Relaxed structures from a DFT study of one V atom on free-standing pristine hexagonal bilayer SiO2

They can include metastable forms and reference structures, such as a clean host or a free molecule. Learned potentials proposed many of the starting structures, and made any amorphous part.

A slab (O56Si28V, net moment 3 μB), relaxed in r2SCAN+rVV10:
85
Lattice="13.1546 4.5569 0 -10.5236 9.1137 0 0 0 18" pbc="T T F"
O -1.317 2.276 5.727
O 3.945 2.279 5.734
O 6.575 2.277 5.736
O -0.002 4.555 5.748
O 5.261 4.557 5.737
O -6.581 6.834 5.739
O -3.95 6.835 5.737
O -1.319 6.832 5.736
O 1.313 6.834 5.736
O 3.944 6.834 5.739
O 6.575 6.835 5.736
O 9.206 6.833 5.748
O -7.896 9.113 5.736
O -2.633 9.112 5.737
O 2.629 9.112 5.74
O 7.892 9.113 5.737
O -1.318 11.391 5.734
O 1.314 11.391 5.736
O 3.944 11.392 5.739
O 1.314 2.279 5.75
O 10.52 4.556 5.75
Si 2.633 1.517 6.275
Si -0.007 3.034 6.276
Si 5.261 3.037 6.274
Si -5.265 6.075 6.275
Si -0.003 6.078 6.276
Si 5.26 6.075 6.275
Si 10.526 6.077 6.277
Si -7.896 7.595 6.276
Si -2.634 7.593 6.274
Si 2.628 7.593 6.276
Si 7.888 7.595 6.276
Si -2.633 10.631 6.273
Si 2.629 10.631 6.276
Si -0.002 12.146 6.275
O 2.64 1.515 7.886
O -0.034 3.022 7.891
O 5.26 3.037 7.885
O -5.266 6.074 7.886
O -0.003 6.082 7.887
O 5.262 6.077 7.886
O 10.55 6.093 7.892
O -7.896 7.598 7.887
O -2.634 7.592 7.885
O 2.626 7.591 7.887
O 7.885 7.597 7.887
O -2.632 10.631 7.884
O 2.627 10.632 7.887
O -0.003 12.138 7.886
Si 2.642 1.516 9.497
Si 0.011 3.046 9.499
Si 5.265 3.039 9.497
Si -5.267 6.077 9.498
Si -0.006 6.084 9.498
Si 5.26 6.075 9.498
Si 10.508 6.066 9.499
Si -7.897 7.596 9.5
Si -2.638 7.594 9.497
Si 2.629 7.592 9.499
Si 7.885 7.6 9.498
Si -2.634 10.629 9.497
Si 2.63 10.631 9.5
Si -0.004 12.135 9.497
O 3.993 2.207 10.034
O 1.368 2.359 10.019
O 6.62 2.351 10.03
O 10.426 4.547 10.019
O -0.098 4.56 10.024
O 5.184 4.557 10.031
O -3.911 6.763 10.031
O 1.352 6.765 10.034
O 6.615 6.766 10.034
O -6.541 6.905 10.032
O -1.281 6.91 10.034
O 3.983 6.899 10.032
O 9.25 6.916 10.024
O -7.973 9.115 10.034
O -2.723 9.112 10.03
O 2.553 9.111 10.032
O 7.806 9.116 10.034
O -1.276 11.309 10.034
O 3.984 11.323 10.032
O 1.353 11.455 10.034
O -1.261 2.178 10.066
V -0.959 1.654 12.273

A slab (O56Si28V, net moment 3 μB), relaxed in r2SCAN+rVV10:
85
Lattice="13.1546 4.5569 0 -10.5236 9.1137 0 0 0 18" pbc="T T F"
O -1.341 2.32 5.745
O 1.289 2.275 5.742
O 3.921 2.321 5.74
O 6.552 2.275 5.742
O -5.247 4.575 5.742
O 0.014 4.576 5.746
O 5.277 4.577 5.743
O 10.539 4.575 5.742
O -1.341 6.832 5.745
O 3.922 6.832 5.742
O 9.184 6.83 5.745
O -3.972 6.877 5.742
O 1.29 6.878 5.743
O 6.553 6.877 5.743
O -2.618 9.132 5.743
O -1.341 11.432 5.74
O 3.92 11.436 5.733
O -6.604 6.831 5.753
O -7.877 9.133 5.756
O 2.646 9.133 5.753
O 1.29 11.386 5.756
Si 2.619 1.543 6.281
Si -0.012 3.057 6.282
Si 5.25 3.058 6.279
Si -5.272 6.093 6.281
Si -0.012 6.095 6.282
Si 5.251 6.095 6.28
Si 10.512 6.094 6.282
Si -7.909 7.612 6.282
Si -2.644 7.613 6.281
Si 2.619 7.611 6.281
Si 7.882 7.613 6.281
Si -2.644 10.651 6.279
Si 2.623 10.654 6.282
Si -0.016 12.171 6.28
O 2.619 1.551 7.891
O -0.011 3.057 7.893
O 5.248 3.057 7.89
O -5.269 6.092 7.892
O -0.01 6.098 7.893
O 5.251 6.097 7.891
O 10.513 6.09 7.893
O -7.932 7.595 7.897
O -2.646 7.612 7.892
O 2.619 7.607 7.892
O 7.882 7.614 7.892
O -2.644 10.652 7.89
O 2.65 10.666 7.897
O -0.024 12.174 7.891
Si 2.62 1.553 9.502
Si -0.014 3.058 9.506
Si 5.251 3.06 9.502
Si -5.268 6.088 9.504
Si -0.012 6.097 9.505
Si 5.254 6.095 9.503
Si 10.513 6.093 9.505
Si -7.891 7.623 9.504
Si -2.644 7.614 9.504
Si 2.622 7.605 9.504
Si 7.884 7.611 9.504
Si -2.648 10.65 9.503
Si 2.606 10.643 9.504
Si -0.025 12.173 9.502
O 1.267 2.238 10.04
O -1.365 2.362 10.038
O 3.896 2.374 10.04
O -5.194 4.572 10.04
O 0.059 4.578 10.038
O 5.334 4.577 10.036
O 10.585 4.574 10.04
O -6.631 6.776 10.03
O -1.364 6.793 10.038
O 3.899 6.783 10.039
O 9.16 6.787 10.037
O -3.997 6.918 10.039
O 1.267 6.921 10.04
O 6.529 6.921 10.037
O -7.816 9.142 10.024
O -2.572 9.132 10.037
O 2.711 9.129 10.03
O -4.001 11.343 10.036
O 1.251 11.333 10.025
O -1.374 11.477 10.04
O 3.879 11.507 10.072
V 3.563 12.069 12.267

A slab (O56Si28V, net moment 3 μB), relaxed in r2SCAN+rVV10:
85
Lattice="13.1546 4.5569 0 -10.5236 9.1137 0 0 0 18" pbc="T T F"
O 1.297 2.245 5.75
O -1.332 2.275 5.748
O 3.929 2.276 5.735
O 0.008 4.539 5.727
O 5.268 4.539 5.739
O 10.53 4.54 5.736
O -6.595 6.803 5.736
O -3.964 6.83 5.736
O -1.333 6.803 5.748
O 3.928 6.803 5.735
O 6.558 6.831 5.738
O 9.19 6.804 5.736
O -7.885 9.096 5.734
O -2.624 9.096 5.736
O 2.637 9.098 5.734
O 7.899 9.095 5.737
O -3.964 11.36 5.739
O -1.333 11.389 5.738
O 1.297 11.362 5.737
O 3.929 11.389 5.736
O 1.296 6.833 5.75
Si 2.625 1.499 6.275
Si -0.01 3.025 6.276
Si 5.253 3.02 6.276
Si -5.272 6.057 6.274
Si -0.01 6.053 6.276
Si 5.251 6.058 6.276
Si 10.511 6.057 6.275
Si -7.902 7.577 6.273
Si -2.644 7.578 6.275
Si 2.624 7.58 6.275
Si 7.882 7.576 6.275
Si -2.64 10.615 6.275
Si 2.621 10.616 6.273
Si -0.01 12.135 6.274
O 2.631 1.494 7.885
O 5.251 3.019 7.887
O -0.011 3.055 7.891
O -0.012 6.023 7.891
O -5.27 6.057 7.885
O 5.248 6.059 7.887
O 10.509 6.055 7.886
O -7.901 7.578 7.884
O -2.647 7.58 7.886
O 2.63 7.586 7.885
O 7.883 7.575 7.886
O -2.639 10.612 7.887
O 2.621 10.616 7.885
O -0.01 12.137 7.886
Si 2.634 1.493 9.496
Si -0.009 3.004 9.498
Si 5.254 3.021 9.5
Si -5.274 6.054 9.497
Si -0.011 6.074 9.498
Si 5.249 6.058 9.499
Si 10.505 6.056 9.498
Si -7.901 7.575 9.496
Si -2.651 7.578 9.498
Si 2.63 7.588 9.497
Si 7.88 7.576 9.498
Si -2.639 10.614 9.499
Si 2.622 10.621 9.497
Si -0.01 12.135 9.498
O 1.266 2.174 10.019
O -1.374 2.34 10.023
O 3.9 2.327 10.034
O -5.191 4.537 10.031
O 5.331 4.54 10.032
O 10.593 4.54 10.033
O -6.631 6.739 10.03
O -1.377 6.737 10.023
O 9.154 6.746 10.034
O 3.896 6.751 10.034
O -4.003 6.888 10.033
O 1.262 6.906 10.019
O 6.525 6.887 10.031
O -7.811 9.091 10.033
O -2.561 9.095 10.033
O 2.707 9.103 10.034
O -3.993 11.308 10.031
O 1.267 11.309 10.031
O -1.362 11.441 10.031
O 3.895 11.451 10.03
O 0.105 4.539 10.065
V 0.703 4.539 12.273

A slab (O56Si28V, net moment 1 μB), relaxed in r2SCAN+rVV10:
85
Lattice="13.1546 4.5569 0 -10.5236 9.1137 0 0 0 18" pbc="T T F"
O -1.326 2.3 6.847
O 1.304 2.284 6.841
O 3.936 2.268 6.82
O 5.267 4.54 6.842
O -0.003 4.569 6.819
O -6.579 6.829 6.832
O -1.327 6.842 6.834
O 1.308 6.84 6.827
O 3.944 6.809 6.833
O 9.197 6.823 6.833
O -2.624 9.125 6.842
O 2.645 9.096 6.819
O -3.953 11.382 6.847
O -1.317 11.411 6.82
O 1.315 11.369 6.841
O 3.943 11.379 6.847
O -5.257 4.555 6.858
O 10.543 4.559 6.86
O -3.954 6.846 6.853
O 6.571 6.834 6.853
O -7.903 9.107 6.859
Si 2.617 1.52 7.369
Si 5.249 3.021 7.374
Si -0.006 3.056 7.375
Si -5.266 6.077 7.385
Si -0.008 6.084 7.366
Si 5.26 6.059 7.379
Si 10.522 6.084 7.376
Si -7.897 7.582 7.376
Si -2.634 7.606 7.379
Si 2.633 7.581 7.366
Si 7.891 7.589 7.385
Si -2.622 10.645 7.374
Si 2.631 10.609 7.375
Si 0.009 12.146 7.369
O 2.645 1.553 8.982
O 5.23 3.003 8.987
O -0.002 3.115 8.985
O 5.263 6.043 8.99
O -5.272 6.08 8.999
O -0.015 6.099 8.977
O 10.486 6.119 8.989
O -7.861 7.548 8.989
O -2.638 7.622 8.99
O 2.64 7.566 8.977
O 7.897 7.587 8.999
O 2.628 10.55 8.985
O -2.603 10.662 8.988
O -0.019 12.113 8.983
Si 2.583 1.534 10.582
Si 5.238 2.989 10.598
Si -0.006 3.075 10.593
Si 5.247 6.036 10.601
Si -5.254 6.092 10.61
Si -0.009 6.096 10.589
Si 10.545 6.113 10.589
Si -7.92 7.554 10.589
Si -2.622 7.629 10.601
Si 2.634 7.568 10.589
Si 7.879 7.574 10.61
Si 2.633 10.59 10.592
Si -2.612 10.676 10.598
Si 0.043 12.132 10.583
V 2.629 13.669 10.943
O 3.972 2.135 11.142
O 6.576 2.278 11.136
O 5.207 4.511 11.133
O -0.022 4.591 11.138
O 10.8 4.566 11.099
O 9.167 6.742 11.149
O 1.313 6.831 11.129
O 3.936 6.795 11.137
O 6.561 6.808 11.138
O -6.541 6.926 11.149
O -3.935 6.855 11.138
O -1.31 6.872 11.137
O -8.175 9.101 11.1
O 2.644 9.074 11.138
O 7.888 9.112 11.134
O -2.584 9.155 11.133
O -1.344 11.527 11.143
O -1.383 2.429 11.181
O 1.373 2.431 11.181
O 1.257 11.241 11.181
O 4.01 11.235 11.18

A slab (O56Si28V, net moment 3 μB), relaxed in r2SCAN+rVV10:
85
Lattice="13.1546 4.5569 0 -10.5236 9.1137 0 0 0 18" pbc="T T F"
O -1.329 2.26 6.844
O 1.318 2.275 6.845
O 3.94 2.28 6.834
O -6.563 6.831 6.84
O 1.316 6.82 6.836
O 9.204 6.843 6.832
O 3.951 6.86 6.835
O -1.329 11.355 6.84
O 1.291 11.388 6.814
O 3.971 11.364 6.816
O 6.568 2.284 6.853
O -0.014 4.54 6.865
O 10.448 4.545 6.861
O 5.238 4.559 6.856
O -3.934 6.798 6.851
O -1.307 6.838 6.853
O 6.576 6.818 6.853
O -7.854 9.106 6.855
O -2.666 9.098 6.852
O 7.872 9.101 6.852
O 2.604 9.126 6.951
Si 2.633 1.515 7.389
Si -0.009 3.012 7.386
Si 5.248 3.038 7.388
Si -5.26 6.06 7.388
Si 0 6.063 7.388
Si 5.251 6.078 7.388
Si 10.504 6.069 7.389
Si -7.878 7.585 7.381
Si -2.633 7.579 7.389
Si 2.623 7.576 7.395
Si 7.888 7.583 7.388
Si -2.653 10.617 7.388
Si 2.624 10.673 7.371
Si -0.031 12.136 7.381
O 2.684 1.552 9
O -0.01 2.998 9
O 5.251 3.038 9
O -5.262 6.068 9
O 0.013 6.075 9
O 5.235 6.088 9
O 10.455 6.11 9
O -7.868 7.535 9
O 2.622 7.521 9
O -2.629 7.579 9
O 7.888 7.581 9
O -2.649 10.617 9
O 2.625 10.881 9
O -0.041 12.08 9
V 2.619 13.268 9
Si 2.633 1.515 10.611
Si -0.009 3.012 10.614
Si 5.248 3.038 10.612
Si -5.26 6.061 10.612
Si 0 6.063 10.612
Si 5.251 6.078 10.612
Si 10.504 6.069 10.611
Si -7.878 7.585 10.619
Si -2.633 7.579 10.611
Si 2.623 7.576 10.605
Si 7.888 7.584 10.613
Si -2.653 10.617 10.612
Si 2.624 10.673 10.629
Si -0.031 12.136 10.619
O 2.608 9.126 11.049
O 6.566 2.28 11.147
O -0.01 4.539 11.135
O 10.452 4.545 11.14
O 5.242 4.559 11.144
O -3.936 6.802 11.15
O -1.309 6.834 11.147
O 6.574 6.822 11.147
O -7.85 9.106 11.145
O -2.661 9.098 11.148
O 7.876 9.101 11.148
O -1.33 2.263 11.155
O 1.316 2.271 11.154
O 3.938 2.284 11.166
O -6.566 6.827 11.16
O 1.314 6.823 11.164
O 9.202 6.839 11.168
O 3.949 6.856 11.165
O -1.332 11.359 11.16
O 1.289 11.384 11.186
O 3.969 11.368 11.184

A slab (O56Si28V, net moment 1 μB), relaxed in r2SCAN+rVV10:
85
Lattice="13.1546 4.5569 0 -10.5236 9.1137 0 0 0 18" pbc="T T F"
O -1.38 2.431 6.82
O 1.371 2.428 6.819
O 1.257 11.241 6.819
O 4.008 11.242 6.819
O 3.972 2.14 6.859
O 6.576 2.278 6.863
O 5.211 4.514 6.866
O -5.262 4.557 6.866
O -0.018 4.595 6.862
O 10.802 4.568 6.897
O 9.17 6.744 6.852
O 1.314 6.836 6.871
O 3.938 6.796 6.864
O 6.563 6.812 6.861
O -6.541 6.926 6.851
O -3.934 6.86 6.861
O -1.309 6.874 6.864
O -8.171 9.103 6.897
O 2.65 9.076 6.862
O -2.58 9.158 6.866
O -1.343 11.533 6.859
V -0.002 0 7.05
Si 2.584 1.536 7.417
Si 5.24 2.992 7.402
Si -0.005 3.079 7.407
Si 5.25 6.039 7.399
Si -5.253 6.094 7.389
Si -0.007 6.101 7.411
Si 10.548 6.114 7.411
Si -7.919 7.557 7.41
Si -2.621 7.633 7.399
Si 2.637 7.571 7.411
Si 7.882 7.577 7.389
Si 2.634 10.592 7.407
Si -2.61 10.68 7.402
Si 0.045 12.135 7.417
O 2.644 1.552 9.017
O 5.232 3.006 9.012
O 0.001 3.115 9.015
O 5.266 6.045 9.01
O -5.27 6.083 9
O -0.012 6.102 9.023
O 10.49 6.117 9.011
O -7.861 7.555 9.01
O -2.637 7.626 9.01
O 2.642 7.57 9.023
O 7.9 7.588 9
O 2.629 10.557 9.015
O -2.603 10.665 9.012
O -0.014 12.12 9.017
Si 2.618 1.522 10.631
Si 5.251 3.023 10.626
Si -0.003 3.06 10.625
Si -5.264 6.08 10.614
Si -0.006 6.088 10.634
Si 5.262 6.061 10.621
Si 10.525 6.086 10.624
Si -7.896 7.586 10.624
Si -2.633 7.61 10.621
Si 2.635 7.583 10.634
Si 7.893 7.591 10.614
Si -2.621 10.648 10.626
Si 2.633 10.612 10.625
Si 0.011 12.15 10.631
O 10.531 4.562 11.143
O -3.944 6.834 11.147
O 6.582 6.822 11.147
O -7.918 9.11 11.143
O 7.883 9.114 11.142
O -1.315 2.289 11.153
O 1.314 2.301 11.159
O 3.945 2.256 11.178
O 6.581 2.287 11.154
O 5.251 4.543 11.158
O -0.018 4.572 11.181
O -6.57 6.847 11.166
O 1.319 6.828 11.174
O 3.955 6.826 11.166
O 9.208 6.84 11.166
O -1.316 6.861 11.166
O -2.639 9.128 11.159
O 2.631 9.099 11.181
O -1.308 11.401 11.179
O 1.324 11.385 11.159
O 3.953 11.368 11.153

A slab (O56Si28V, net moment 3 μB), relaxed in r2SCAN+rVV10:
85
Lattice="13.1546 4.5569 0 -10.5236 9.1137 0 0 0 18" pbc="T T F"
O 1.298 2.249 5.73
O 5.263 4.541 5.74
O 10.527 4.539 5.739
O -6.593 6.807 5.738
O -3.962 6.83 5.741
O -1.332 6.807 5.74
O 1.299 6.83 5.74
O 3.929 6.809 5.741
O 6.559 6.83 5.74
O 9.19 6.807 5.737
O -2.628 9.097 5.742
O 2.634 9.099 5.742
O 7.896 9.097 5.74
O -3.964 11.364 5.74
O -1.333 11.387 5.743
O 1.298 11.364 5.743
O 3.929 11.389 5.739
O -1.333 2.275 5.754
O 3.929 2.273 5.752
O 0.003 4.54 5.751
O -7.888 9.098 5.754
Si 2.616 1.505 6.28
Si -0.007 3.019 6.28
Si 5.253 3.023 6.279
Si -5.271 6.059 6.277
Si -0.01 6.062 6.279
Si 5.25 6.06 6.277
Si 10.509 6.057 6.278
Si -7.902 7.574 6.279
Si -2.641 7.578 6.278
Si 2.62 7.58 6.278
Si 7.882 7.578 6.277
Si -2.642 10.616 6.279
Si 2.621 10.618 6.28
Si -0.011 12.135 6.28
O 2.592 1.523 7.895
O 0.02 3.006 7.895
O 5.257 3.026 7.89
O -5.272 6.059 7.888
O -0.01 6.065 7.89
O 5.249 6.059 7.889
O 10.502 6.054 7.889
O -7.9 7.567 7.889
O -2.638 7.577 7.89
O 2.619 7.579 7.89
O 7.882 7.577 7.888
O -2.645 10.617 7.891
O 2.623 10.62 7.891
O -0.011 12.136 7.891
Si 2.635 1.496 9.502
Si -0.025 3.029 9.502
Si 5.257 3.03 9.502
Si -5.268 6.056 9.501
Si -0.008 6.067 9.502
Si 5.249 6.063 9.501
Si 10.499 6.053 9.5
Si -7.898 7.566 9.5
Si -2.641 7.578 9.502
Si 2.621 7.582 9.502
Si 7.879 7.578 9.5
Si -2.643 10.616 9.503
Si 2.621 10.619 9.503
Si -0.011 12.133 9.504
O -1.382 2.341 10.022
O 3.891 2.349 10.027
O -5.185 4.538 10.033
O 0.084 4.543 10.027
O 5.336 4.546 10.037
O 10.589 4.539 10.037
O -6.625 6.741 10.037
O -1.365 6.749 10.037
O 3.893 6.75 10.035
O 9.147 6.741 10.037
O -3.994 6.886 10.034
O 1.265 6.894 10.037
O 6.52 6.897 10.034
O -7.804 9.091 10.022
O -2.565 9.097 10.035
O 2.702 9.1 10.035
O -3.998 11.307 10.037
O 1.265 11.307 10.036
O -1.366 11.442 10.035
O 3.899 11.445 10.037
O 1.247 2.162 10.069
V 0.934 1.622 12.27

A slab (O56Si28V, net moment 3 μB), relaxed in r2SCAN+rVV10:
85
Lattice="13.1546 4.5569 0 -10.5236 9.1137 0 0 0 18" pbc="T T F"
O -1.323 2.265 5.738
O 3.938 2.266 5.75
O 6.571 2.291 5.738
O -0.03 4.558 5.735
O 5.233 4.556 5.738
O 10.495 4.557 5.74
O -3.953 6.824 5.738
O -1.323 6.849 5.738
O 1.308 6.822 5.738
O 3.94 6.847 5.739
O 6.57 6.823 5.74
O 9.201 6.849 5.741
O -7.924 9.114 5.728
O -2.659 9.115 5.739
O 2.603 9.112 5.736
O 7.863 9.114 5.738
O -1.321 11.38 5.741
O 1.31 11.406 5.737
O 1.309 2.293 5.752
O -6.585 6.849 5.75
O 3.941 11.378 5.753
Si 2.616 1.514 6.278
Si -0.018 3.041 6.277
Si 5.25 3.039 6.277
Si -5.273 6.075 6.277
Si -0.015 6.076 6.275
Si 5.248 6.075 6.276
Si 10.509 6.076 6.278
Si -7.907 7.6 6.278
Si -2.645 7.596 6.276
Si 2.617 7.594 6.275
Si 7.878 7.596 6.277
Si -2.644 10.634 6.277
Si 2.614 10.63 6.277
Si -0.013 12.152 6.278
O 2.618 1.484 7.893
O -0.025 3.046 7.887
O 5.253 3.041 7.888
O -5.269 6.073 7.888
O -0.016 6.075 7.886
O 5.248 6.072 7.888
O 10.51 6.077 7.889
O -7.904 7.631 7.893
O -2.647 7.597 7.887
O 2.617 7.594 7.886
O 7.877 7.599 7.889
O -2.645 10.635 7.888
O 2.608 10.624 7.887
O -0.01 12.151 7.889
Si 2.615 1.535 9.5
Si -0.027 3.047 9.498
Si 5.256 3.039 9.5
Si -5.266 6.075 9.5
Si -0.016 6.079 9.498
Si 5.247 6.075 9.5
Si 10.508 6.075 9.502
Si -7.906 7.579 9.501
Si -2.643 7.599 9.499
Si 2.616 7.59 9.499
Si 7.877 7.596 9.501
Si -2.642 10.634 9.5
Si 2.608 10.622 9.498
Si -0.011 12.153 9.501
O -1.294 2.213 10.035
O 3.981 2.198 10.025
O 1.341 2.366 10.02
O 6.608 2.35 10.036
O -0.106 4.562 10.036
O 5.167 4.556 10.035
O 10.431 4.557 10.034
O -3.913 6.764 10.035
O 1.343 6.759 10.031
O 6.601 6.768 10.033
O -6.539 6.918 10.025
O -1.285 6.915 10.031
O 3.971 6.901 10.032
O 9.23 6.902 10.033
O -2.726 9.116 10.033
O 2.531 9.107 10.036
O 7.797 9.115 10.035
O -1.287 11.324 10.033
O 3.976 11.303 10.02
O 1.342 11.459 10.035
O -8.023 9.114 10.069
V -8.646 9.112 12.272
